Relaxed crystal structures

K3LuH6 (P21/c), relaxed in HSE06:
{"group": "P2_1/n", "cell": {"a": 6.435, "b": 6.594, "c": 9.153, "beta": 90.2}, "sites": [["Lu", "2a", 0, 0, 0], ["K", "2d", 0, 0, 0.5], ["K", "4e", 0.5104, 0.9597, 0.2472], ["H", "4e", 0.098, 0.0513, 0.2175], ["H", "4e", 0.7338, 0.1767, 0.0435], ["H", "4e", 0.1696, 0.2613, 0.9374]]}

Cs3LuH6 (C2/m), relaxed in HSE06:
{"group": "C2/m", "cell": {"a": 12.08, "b": 6.957, "c": 7.124, "beta": 124.2}, "sites": [["Cs", "2a", 0, 0, 0], ["Cs", "4i", 0.244, 0, 0.735], ["Lu", "2d", 0, 0.5, 0.5], ["H", "4i", 0.2964, 0, 0.2191], ["H", "8j", 0.046, 0.285, 0.3434]]}

Rb3LuH6 (P21/c), relaxed in HSE06:
{"group": "P2_1/n", "cell": {"a": 6.713, "b": 6.833, "c": 9.516, "beta": 89.88}, "sites": [["Lu", "2a", 0, 0, 0], ["Rb", "2d", 0, 0, 0.5], ["Rb", "4e", 0.5087, 0.9643, 0.2491], ["H", "4e", 0.0856, 0.0406, 0.212], ["H", "4e", 0.7464, 0.176, 0.039], ["H", "4e", 0.1694, 0.2516, 0.946]]}

Li6LuN3 (R-3m), relaxed in HSE06:
{"group": "R-3m", "cell": {"a": 3.507, "c": 30.946}, "sites": [["Lu", "3a", 0, 0, 0], ["N", "3b", 0, 0, 0.5], ["N", "6c", 0, 0, 0.3757], ["Li", "6c", 0, 0, 0.4379], ["Li", "6c", 0, 0, 0.16], ["Li", "6c", 0, 0, 0.2754]]}

Lu(NH2)3 (R-3c), relaxed in HSE06:
{"group": "R-3c", "cell": {"a": 5.959, "c": 17.233}, "sites": [["Lu", "6b", 0, 0, 0], ["N", "18e", 0.6394, 0, 0.25], ["H", "36f", 0.8021, 0.1104, 0.2181]]}

Cs3LuH6 (P-1), relaxed in HSE06:
{"group": "P-1", "cell": {"a": 6.958, "b": 7.052, "c": 12.061, "alpha": 74.93, "beta": 74.28, "gamma": 59.89}, "sites": [["Cs", "2i", 0.1043, 0.1041, 0.6414], ["Cs", "2i", 0.2397, 0.2713, 0.2764], ["Cs", "2i", 0.3705, 0.355, 0.8984], ["Lu", "1a", 0, 0, 0], ["Lu", "1h", 0.5, 0.5, 0.5], ["H", "2i", 0.1004, 0.1121, 0.1116], ["H", "2i", 0.1259, 0.679, 0.0997], ["H", "2i", 0.178, 0.5154, 0.5521], ["H", "2i", 0.3213, 0.9149, 0.8935], ["H", "2i", 0.3434, 0.8401, 0.4255], ["H", "2i", 0.4635, 0.5988, 0.6592]]}

Cs3LuH6 (P21/c), relaxed in HSE06:
{"group": "P2_1/c", "cell": {"a": 12.027, "b": 7.104, "c": 11.774, "beta": 107.7}, "sites": [["Lu", "2a", 0, 0, 0], ["Lu", "2d", 0.5, 0, 0.5], ["Cs", "4e", 0.6592, 0.0371, 0.8893], ["Cs", "4e", 0.2938, 1.0464, 0.754], ["Cs", "4e", 0.8966, 0.017, 0.6364], ["H", "4e", 0.1086, 1.0008, 0.8876], ["H", "4e", 0.1107, 0.1914, 0.1198], ["H", "4e", 0.8982, 0.2278, 0.9012], ["H", "4e", 0.5036, 0.8665, 0.6626], ["H", "4e", 0.3835, 0.7874, 0.4057], ["H", "4e", 0.6496, 0.8417, 0.4982]]}

Cs3LuH6 (I4/m), relaxed in HSE06:
{"group": "I4/m", "cell": {"a": 15.492, "c": 10.041}, "sites": [["Lu", "2a", 0, 0, 0], ["Lu", "8h", 0.4047, 0.1958, 0], ["Cs", "2b", 0, 0, 0.5], ["Cs", "8h", 0.0879, 0.2652, 0], ["Cs", "4d", 0, 0.5, 0.25], ["Cs", "16i", 0.2113, 0.1059, 0.276], ["H", "4e", 0, 0, 0.2102], ["H", "8h", 0.1237, 0.0615, 0], ["H", "8h", 0.5375, 0.1587, 0], ["H", "8h", 0.2781, 0.2479, 0], ["H", "8h", 0.3676, 0.066, 0], ["H", "8h", 0.4527, 0.3226, 0], ["H", "16i", 0.4011, 0.1995, 0.2115]]}

Cs3LuH6 (P-1), relaxed in HSE06:
{"group": "P-1", "cell": {"a": 7.083, "b": 11.959, "c": 12.023, "alpha": 99.84, "beta": 105.08, "gamma": 90.98}, "sites": [["Cs", "2i", 0.0617, 0.6991, 0.1379], ["Cs", "2i", 0.1736, 0.3849, 0.2209], ["Cs", "2i", 0.1955, 0.0625, 0.3862], ["Cs", "2i", 0.2754, 0.438, 0.5964], ["Cs", "2i", 0.3773, 0.8257, 0.8526], ["Cs", "2i", 0.393, 0.1534, 0.7775], ["Lu", "1a", 0, 0, 0], ["Lu", "1e", 0.5, 0.5, 0], ["Lu", "2i", 0.2372, 0.7541, 0.5018], ["H", "2i", 0.0084, 0.1722, 0.0766], ["H", "2i", 0.0331, 0.2031, 0.6029], ["H", "2i", 0.0779, 0.6986, 0.6137], ["H", "2i", 0.0918, 0.0433, 0.8577], ["H", "2i", 0.1746, 0.5894, 0.3984], ["H", "2i", 0.2119, 0.5391, 0.9141], ["H", "2i", 0.2947, 0.98, 0.0921], ["H", "2i", 0.2814, 0.9181, 0.6093], ["H", "2i", 0.3786, 0.3388, 0.0085], ["H", "2i", 0.3823, 0.816, 0.3899], ["H", "2i", 0.4477, 0.5726, 0.163], ["H", "2i", 0.4998, 0.3016, 0.3968]]}
